Relaxed structures from a DFT study of GaEt3 adsorbed on amorphous HfO2 with 6.7 OH per nm²

They can include metastable forms and reference structures, such as a clean host or a free molecule. Learned potentials proposed many of the starting structures, and made any amorphous part.

A slab (C6GaH29Hf28O63), relaxed in r2SCAN+rVV10 with the first 49 atoms held:
127
Lattice="11.0452 0 0 -0.3012 10.8186 0 0 0 34" pbc="T T F"
H 3.936 6.808 5
O 4.146 7.473 5.655
H 0.503 1.544 6.021
H 2.618 3.776 6.006
O 1.034 0.885 6.479
O 1.971 3.436 6.627
H 6.892 8.544 6.691
O 1.544 9.102 6.869
O 9.528 8.735 7.066
Hf 3.057 7.979 7.209
H 4.377 10.627 7.22
O 2.018 6.307 7.3
O 4.565 9.685 7.311
O 6.901 8.257 7.61
Hf -0.088 9.996 7.559
O 10.165 4.413 7.75
Hf 2.333 1.742 7.914
O 4.261 1.958 7.916
Hf 1.026 4.792 7.981
H 6.879 6.044 7.958
O 9.872 0.572 8.287
O 6.962 5.309 8.578
O 7.571 2.533 8.751
Hf 8.725 8.243 8.782
O 1.72 0.124 8.932
Hf 5.617 9.168 9.042
O 1.548 3.061 9.13
Hf 8.717 4.309 9.109
O 3.958 7.954 9.117
Hf 5.618 2.347 9.356
O 9.403 6.454 9.389
O 10.53 9.066 9.431
O 5.564 0.263 9.567
Hf 8.797 1.012 9.78
O 7.66 9.826 9.836
O 0.983 5.385 9.872
O 5.046 4.194 9.951
O 6.887 7.56 9.973
O 9.74 2.813 10.215
Hf 6.206 5.764 10.69
O 1.466 8.172 10.661
Hf 0.733 10.249 10.7
Hf -0.152 6.857 10.828
Hf 0.517 3.438 10.92
O 7.726 4.499 10.956
O 4.279 2.079 11.061
O 6.846 1.814 11.203
Hf 3.387 7.977 11.179
O 5.192 9.052 11.168
O 9.963 0.169 11.253
O 0.986 1.478 11.333
O 4.172 6.114 11.326
Hf 5.159 0.3 11.638
O 10.294 5.038 11.588
O 2.798 10.18 11.553
Hf 4.019 4.005 11.758
O 9.406 8.097 11.817
Hf 7.391 8.687 11.755
O 2.085 3.872 12.161
O 6.748 6.869 12.464
O 6.702 10.453 12.492
Hf 7.473 3.125 12.602
O 5.768 4.251 12.595
O 0.451 9.901 12.73
O 0.403 6.862 12.915
Hf 10.788 1.066 12.978
O -0.071 3.152 13.221
O 3.027 8.11 13.242
O 8.855 1.735 13.261
O 4.441 0.149 13.536
Hf 10.238 5.143 13.573
O 8.278 4.704 13.796
Hf 10.17 8.601 13.793
Hf 2.252 10.088 13.759
H 5.749 4.922 13.865
O 7.902 8.736 13.885
O 3.198 5.203 14.004
Hf 7.906 0.144 14.145
O 1.571 1.226 14.065
O 6.544 1.864 14.059
Hf 1.86 3.327 14.164
O 3.899 2.871 14.293
O 9.613 10.532 14.346
Hf 7.458 6.649 14.364
Hf 1.937 6.8 14.37
O 9.477 6.812 14.594
O 0.751 5.042 14.821
O 5.843 5.363 14.788
O 1.007 8.627 14.856
Hf 4.92 1.346 15.087
O 3.129 10.687 15.706
O 6.578 0.002 15.766
Hf 4.19 4.681 15.791
H 9.157 8.899 16.045
O 2.371 3.585 16.244
O 2.969 6.467 16.165
O 6.8 7.391 16.176
H 6.185 10.007 16.28
H 2.566 10.688 16.486
O 5.089 2.843 16.586
H 6.072 6.854 16.56
H 1.696 4.127 16.668
H 7.744 4.891 16.911
H 3.183 6.947 16.97
H 9.406 5.42 17.116
H 10.273 8.09 17.126
C 9.43 8.787 17.101
H 10.684 10.583 17.085
H 5.643 2.877 17.368
O 4.985 5.572 17.424
H 4.747 8.884 17.376
H 9.32 0.054 17.587
C 9.843 10.153 17.641
C 8.519 5.086 17.664
Ga 7.801 7.95 17.897
H 5.691 5.257 17.993
H 8.767 4.117 18.116
C 4.99 8.864 18.446
H 6.679 10.227 18.417
C 8.076 6.134 18.689
C 6.463 9.194 18.716
H 10.136 10.095 18.693
H 4.742 7.858 18.796
H 4.305 9.564 18.939
H 7.192 5.793 19.242
H 8.855 6.239 19.453
H 6.639 9.172 19.797

A slab (C6GaH29Hf28O63), relaxed in r2SCAN+rVV10 with the first 49 atoms held:
127
Lattice="11.0452 0 0 -0.3012 10.8186 0 0 0 34" pbc="T T F"
H 3.936 6.808 5
O 4.146 7.473 5.655
H 0.503 1.544 6.021
H 2.618 3.776 6.006
O 1.034 0.885 6.479
O 1.971 3.436 6.627
H 6.892 8.544 6.691
O 1.544 9.102 6.869
O 9.528 8.735 7.066
Hf 3.057 7.979 7.209
H 4.377 10.627 7.22
O 2.018 6.307 7.3
O 4.565 9.685 7.311
O 6.901 8.257 7.61
Hf -0.088 9.996 7.559
O 10.165 4.413 7.75
Hf 2.333 1.742 7.914
O 4.261 1.958 7.916
Hf 1.026 4.792 7.981
H 6.879 6.044 7.958
O 9.872 0.572 8.287
O 6.962 5.309 8.578
O 7.571 2.533 8.751
Hf 8.725 8.243 8.782
O 1.72 0.124 8.932
Hf 5.617 9.168 9.042
O 1.548 3.061 9.13
Hf 8.717 4.309 9.109
O 3.958 7.954 9.117
Hf 5.618 2.347 9.356
O 9.403 6.454 9.389
O 10.53 9.066 9.431
O 5.564 0.263 9.567
Hf 8.797 1.012 9.78
O 7.66 9.826 9.836
O 0.983 5.385 9.872
O 5.046 4.194 9.951
O 6.887 7.56 9.973
O 9.74 2.813 10.215
Hf 6.206 5.764 10.69
O 1.466 8.172 10.661
Hf 0.733 10.249 10.7
Hf -0.152 6.857 10.828
Hf 0.517 3.438 10.92
O 7.726 4.499 10.956
O 4.279 2.079 11.061
O 6.846 1.814 11.203
Hf 3.387 7.977 11.179
O 5.192 9.052 11.168
O 9.963 0.169 11.253
O 0.986 1.478 11.334
O 4.172 6.114 11.325
Hf 5.159 0.299 11.638
O 10.294 5.037 11.588
O 2.798 10.181 11.554
Hf 4.019 4.005 11.758
O 9.407 8.098 11.819
Hf 7.392 8.686 11.755
O 2.085 3.873 12.161
O 6.749 6.869 12.463
O 6.702 10.452 12.491
Hf 7.473 3.125 12.602
O 5.768 4.251 12.595
O 0.45 9.901 12.731
O 0.405 6.861 12.914
Hf 10.788 1.066 12.979
O -0.07 3.151 13.221
O 3.03 8.11 13.242
O 8.855 1.734 13.26
O 4.442 0.149 13.536
Hf 10.24 5.141 13.572
O 8.279 4.702 13.796
Hf 10.171 8.602 13.797
Hf 2.253 10.088 13.759
H 5.747 4.926 13.863
O 7.903 8.736 13.888
O 3.2 5.203 14.004
Hf 7.905 0.144 14.145
O 1.573 1.225 14.066
O 6.544 1.864 14.059
Hf 1.861 3.327 14.164
O 3.9 2.871 14.292
Hf 7.461 6.647 14.363
Hf 1.939 6.799 14.368
O 9.614 10.533 14.352
O 9.479 6.809 14.587
O 0.753 5.041 14.82
O 5.842 5.367 14.786
O 1.011 8.627 14.854
Hf 4.92 1.347 15.087
O 3.131 10.686 15.708
O 6.581 0.004 15.769
Hf 4.192 4.684 15.792
H 9.195 8.949 16.075
O 2.374 3.586 16.244
O 2.968 6.468 16.164
O 6.825 7.376 16.187
H 6.187 10.008 16.282
H 2.566 10.69 16.486
O 5.094 2.848 16.584
H 6.09 6.849 16.572
H 1.698 4.127 16.668
H 7.714 4.837 16.891
H 3.178 6.945 16.971
H 10.286 7.894 16.961
H 9.392 5.313 17.093
C 9.521 8.666 17.085
H -0.099 10.321 17.193
H 5.662 2.885 17.356
O 4.985 5.58 17.423
H 4.837 8.883 17.445
C 8.496 5.002 17.642
C 10.109 9.899 17.762
Ga 7.871 7.886 17.895
H 9.364 10.693 17.875
H 5.685 5.261 17.998
H 8.717 4.024 18.087
H 6.832 10.199 18.399
C 5.108 8.884 18.508
C 8.093 6.058 18.676
C 6.596 9.18 18.73
H 10.477 9.668 18.765
H 4.842 7.894 18.888
H 4.455 9.613 19.002
H 7.201 5.74 19.234
H 8.879 6.133 19.437
H 6.802 9.18 19.807

A slab (C6GaH29Hf28O63), relaxed in r2SCAN+rVV10 with the first 49 atoms held:
127
Lattice="11.0452 0 0 -0.3012 10.8186 0 0 0 34" pbc="T T F"
H 3.936 6.808 5
O 4.146 7.473 5.655
H 0.503 1.544 6.021
H 2.618 3.776 6.006
O 1.034 0.885 6.479
O 1.971 3.436 6.627
H 6.892 8.544 6.691
O 1.544 9.102 6.869
O 9.528 8.735 7.066
Hf 3.057 7.979 7.209
H 4.377 10.627 7.22
O 2.018 6.307 7.3
O 4.565 9.685 7.311
O 6.901 8.257 7.61
Hf -0.088 9.996 7.559
O 10.165 4.413 7.75
Hf 2.333 1.742 7.914
O 4.261 1.958 7.916
Hf 1.026 4.792 7.981
H 6.879 6.044 7.958
O 9.872 0.572 8.287
O 6.962 5.309 8.578
O 7.571 2.533 8.751
Hf 8.725 8.243 8.782
O 1.72 0.124 8.932
Hf 5.617 9.168 9.042
O 1.548 3.061 9.13
Hf 8.717 4.309 9.109
O 3.958 7.954 9.117
Hf 5.618 2.347 9.356
O 9.403 6.454 9.389
O 10.53 9.066 9.431
O 5.564 0.263 9.567
Hf 8.797 1.012 9.78
O 7.66 9.826 9.836
O 0.983 5.385 9.872
O 5.046 4.194 9.951
O 6.887 7.56 9.973
O 9.74 2.813 10.215
Hf 6.206 5.764 10.69
O 1.466 8.172 10.661
Hf 0.733 10.249 10.7
Hf -0.152 6.857 10.828
Hf 0.517 3.438 10.92
O 7.726 4.499 10.956
O 4.279 2.079 11.061
O 6.846 1.814 11.203
Hf 3.387 7.977 11.179
O 5.192 9.052 11.168
O 9.961 0.17 11.255
O 0.985 1.479 11.335
O 4.171 6.114 11.326
Hf 5.157 0.299 11.639
O 10.292 5.037 11.587
O 2.799 10.183 11.553
Hf 4.021 4.002 11.762
O 9.403 8.1 11.814
Hf 7.383 8.684 11.757
O 2.084 3.879 12.16
O 6.749 6.869 12.46
O 6.699 10.451 12.501
Hf 7.473 3.124 12.602
O 5.772 4.253 12.593
O 0.451 9.906 12.726
O 0.406 6.86 12.906
Hf 10.784 1.065 12.98
O -0.074 3.151 13.217
O 3.026 8.116 13.243
O 8.852 1.731 13.271
O 4.443 0.149 13.539
Hf 10.245 5.143 13.572
O 8.284 4.708 13.803
Hf 10.168 8.604 13.774
Hf 2.252 10.092 13.76
H 5.734 4.956 13.851
O 7.899 8.729 13.895
O 3.198 5.215 14.003
O 1.566 1.227 14.067
O 6.542 1.865 14.06
Hf 7.902 0.139 14.157
Hf 1.859 3.328 14.159
O 3.894 2.874 14.261
Hf 7.479 6.642 14.366
Hf 1.93 6.805 14.368
O 9.61 10.523 14.353
O 9.499 6.822 14.594
O 0.756 5.038 14.815
O 5.829 5.397 14.772
O 0.996 8.63 14.846
Hf 4.913 1.364 15.083
O 3.124 10.702 15.71
O 6.572 0.015 15.781
Hf 4.189 4.709 15.786
O 2.391 3.577 16.236
O 2.948 6.478 16.163
O 6.976 7.252 16.259
H 9.502 8.908 16.297
H 6.176 10.032 16.313
H 2.544 10.724 16.477
O 5.12 2.884 16.562
H 6.195 6.794 16.644
H 1.713 4.096 16.685
H 7.597 4.414 16.738
H 9.855 5.558 16.98
H 3.124 6.933 16.991
H 5.825 2.962 17.211
O 4.971 5.62 17.417
C 9.442 8.867 17.392
H 8.728 3.385 17.61
H 0.281 7.81 17.647
H 0.467 9.559 17.646
C 8.196 4.344 17.653
H 8.999 9.828 17.685
C 9.134 5.545 17.806
Ga 8.258 7.345 17.887
H 5.603 5.241 18.031
H 5.344 8.579 17.988
C -0.192 8.743 17.966
H 7.504 4.277 18.503
H 6.499 9.774 18.593
H 9.732 5.423 18.718
C 5.942 8.869 18.86
H -0.206 8.742 19.06
C 6.889 7.742 19.281
H 6.307 6.859 19.563
H 5.236 9.153 19.647
H 7.428 8.04 20.188

A slab (C6GaH29Hf28O63), relaxed in r2SCAN+rVV10 with the first 49 atoms held:
127
Lattice="11.0452 0 0 -0.3012 10.8186 0 0 0 34" pbc="T T F"
H 3.936 6.808 5
O 4.146 7.473 5.655
H 0.503 1.544 6.021
H 2.618 3.776 6.006
O 1.034 0.885 6.479
O 1.971 3.436 6.627
H 6.892 8.544 6.691
O 1.544 9.102 6.869
O 9.528 8.735 7.066
Hf 3.057 7.979 7.209
H 4.377 10.627 7.22
O 2.018 6.307 7.3
O 4.565 9.685 7.311
O 6.901 8.257 7.61
Hf -0.088 9.996 7.559
O 10.165 4.413 7.75
Hf 2.333 1.742 7.914
O 4.261 1.958 7.916
Hf 1.026 4.792 7.981
H 6.879 6.044 7.958
O 9.872 0.572 8.287
O 6.962 5.309 8.578
O 7.571 2.533 8.751
Hf 8.725 8.243 8.782
O 1.72 0.124 8.932
Hf 5.617 9.168 9.042
O 1.548 3.061 9.13
Hf 8.717 4.309 9.109
O 3.958 7.954 9.117
Hf 5.618 2.347 9.356
O 9.403 6.454 9.389
O 10.53 9.066 9.431
O 5.564 0.263 9.567
Hf 8.797 1.012 9.78
O 7.66 9.826 9.836
O 0.983 5.385 9.872
O 5.046 4.194 9.951
O 6.887 7.56 9.973
O 9.74 2.813 10.215
Hf 6.206 5.764 10.69
O 1.466 8.172 10.661
Hf 0.733 10.249 10.7
Hf -0.152 6.857 10.828
Hf 0.517 3.438 10.92
O 7.726 4.499 10.956
O 4.279 2.079 11.061
O 6.846 1.814 11.203
Hf 3.387 7.977 11.179
O 5.192 9.052 11.168
O 9.961 0.17 11.255
O 0.984 1.479 11.335
O 4.171 6.114 11.326
Hf 5.158 0.299 11.639
O 10.292 5.037 11.587
O 2.799 10.183 11.553
Hf 4.021 4.002 11.763
O 9.403 8.1 11.814
Hf 7.383 8.684 11.757
O 2.083 3.88 12.16
O 6.749 6.869 12.46
O 6.699 10.451 12.501
Hf 7.474 3.124 12.602
O 5.773 4.255 12.593
O 0.451 9.907 12.726
O 0.406 6.86 12.906
Hf 10.784 1.065 12.98
O -0.074 3.151 13.216
O 3.026 8.116 13.243
O 8.852 1.731 13.271
O 4.444 0.149 13.539
Hf 10.245 5.143 13.572
O 8.284 4.708 13.804
Hf 10.168 8.604 13.774
Hf 2.252 10.093 13.759
H 5.734 4.957 13.85
O 7.899 8.729 13.895
O 3.198 5.217 14.003
O 1.566 1.227 14.067
O 6.542 1.866 14.058
Hf 7.902 0.139 14.157
Hf 1.859 3.328 14.159
O 3.894 2.875 14.257
Hf 7.481 6.642 14.367
Hf 1.93 6.806 14.367
O 9.61 10.523 14.355
O 9.5 6.822 14.595
O 0.756 5.038 14.815
O 5.829 5.399 14.771
O 0.996 8.632 14.844
Hf 4.912 1.367 15.081
O 3.123 10.705 15.71
O 6.572 0.019 15.782
Hf 4.188 4.712 15.786
O 2.393 3.576 16.235
O 2.946 6.479 16.163
O 6.978 7.25 16.26
H 9.501 8.922 16.321
H 6.176 10.037 16.316
H 2.542 10.731 16.476
O 5.12 2.886 16.561
H 6.196 6.795 16.643
H 1.714 4.095 16.684
H 7.58 4.396 16.73
H 9.84 5.53 16.976
H 3.119 6.934 16.991
H 5.827 2.965 17.207
O 4.969 5.622 17.416
C 9.472 8.832 17.415
H 8.704 3.359 17.603
C 8.177 4.321 17.647
H 0.276 7.696 17.574
H 0.529 9.435 17.635
C 9.119 5.517 17.803
H 9.07 9.791 17.765
Ga 8.259 7.325 17.89
C -0.152 8.633 17.942
H 5.6 5.243 18.032
H 5.359 8.591 17.984
H 7.483 4.256 18.496
H 6.528 9.772 18.587
H 9.718 5.391 18.713
C 5.959 8.875 18.856
H -0.136 8.588 19.035
C 6.89 7.737 19.28
H 6.296 6.861 19.561
H 5.255 9.17 19.641
H 7.431 8.029 20.189

A slab (C6GaH29Hf28O63), relaxed in r2SCAN+rVV10 with the first 49 atoms held:
127
Lattice="11.0452 0 0 -0.3012 10.8186 0 0 0 34" pbc="T T F"
H 3.936 6.808 5
O 4.146 7.473 5.655
H 0.503 1.544 6.021
H 2.618 3.776 6.006
O 1.034 0.885 6.479
O 1.971 3.436 6.627
H 6.892 8.544 6.691
O 1.544 9.102 6.869
O 9.528 8.735 7.066
Hf 3.057 7.979 7.209
H 4.377 10.627 7.22
O 2.018 6.307 7.3
O 4.565 9.685 7.311
O 6.901 8.257 7.61
Hf -0.088 9.996 7.559
O 10.165 4.413 7.75
Hf 2.333 1.742 7.914
O 4.261 1.958 7.916
Hf 1.026 4.792 7.981
H 6.879 6.044 7.958
O 9.872 0.572 8.287
O 6.962 5.309 8.578
O 7.571 2.533 8.751
Hf 8.725 8.243 8.782
O 1.72 0.124 8.932
Hf 5.617 9.168 9.042
O 1.548 3.061 9.13
Hf 8.717 4.309 9.109
O 3.958 7.954 9.117
Hf 5.618 2.347 9.356
O 9.403 6.454 9.389
O 10.53 9.066 9.431
O 5.564 0.263 9.567
Hf 8.797 1.012 9.78
O 7.66 9.826 9.836
O 0.983 5.385 9.872
O 5.046 4.194 9.951
O 6.887 7.56 9.973
O 9.74 2.813 10.215
Hf 6.206 5.764 10.69
O 1.466 8.172 10.661
Hf 0.733 10.249 10.7
Hf -0.152 6.857 10.828
Hf 0.517 3.438 10.92
O 7.726 4.499 10.956
O 4.279 2.079 11.061
O 6.846 1.814 11.203
Hf 3.387 7.977 11.179
O 5.192 9.052 11.168
O 9.933 0.167 11.287
O 0.974 1.474 11.343
O 4.179 6.114 11.335
O 2.778 10.17 11.536
Hf 5.173 0.306 11.631
O 10.296 5.042 11.592
Hf 7.391 8.711 11.748
Hf 4.032 3.993 11.788
O 9.405 8.09 11.79
O 2.084 3.9 12.156
O 6.74 6.903 12.472
O 6.684 10.458 12.524
Hf 7.491 3.114 12.611
O 5.797 4.251 12.594
O 0.427 9.915 12.735
O 0.376 6.881 12.921
Hf 10.787 1.066 12.998
O -0.081 3.154 13.192
O 3.01 8.121 13.239
O 8.855 1.692 13.301
O 4.394 0.188 13.484
Hf 10.223 5.152 13.577
Hf 2.249 10.083 13.741
O 8.286 4.684 13.799
Hf 10.162 8.579 13.76
O 7.981 8.798 13.84
H 5.823 4.816 13.917
O 3.221 5.247 14.012
O 1.558 1.236 14.082
O 6.541 1.868 14.063
Hf 1.854 3.327 14.146
Hf 7.899 0.121 14.193
O 3.884 2.888 14.19
Hf 7.408 6.67 14.367
Hf 1.926 6.804 14.374
O 9.683 10.536 14.53
O 9.449 6.831 14.622
O 0.752 5.045 14.801
O 5.908 5.259 14.837
O 0.98 8.614 14.852
Hf 4.882 1.36 15.043
H 10.238 2.55 15.607
O 3.149 10.659 15.657
O 6.117 10.736 15.653
Hf 4.189 4.724 15.794
O 6.54 7.623 15.879
H 5.988 9.835 15.996
H 7.808 2.519 16.072
O 2.39 3.588 16.209
O 2.934 6.483 16.175
H 2.589 10.68 16.441
H 5.984 7.12 16.496
H 7.949 9.303 16.472
C 9.907 2.193 16.59
O 5.043 2.849 16.557
H 1.699 4.101 16.646
Ga 10.189 0.211 16.744
C 8.508 2.745 16.88
H 1.102 9.84 16.852
H 8.504 3.837 16.988
H 3.111 6.948 16.997
H 5.721 2.879 17.236
H 2.01 1.548 17.325
H 10.622 2.613 17.308
C 8.447 9.775 17.322
O 4.933 5.612 17.452
C 0.578 10.493 17.554
H 9.75 8.062 17.694
H 8.099 2.319 17.803
H 7.658 10.325 17.847
H 5.634 5.255 18
C 1.735 0.823 18.094
C 8.963 8.63 18.198
H 8.159 7.927 18.439
H 0.305 9.831 18.381
H 2.66 0.477 18.573
H 1.193 1.387 18.859
H 9.381 8.988 19.142
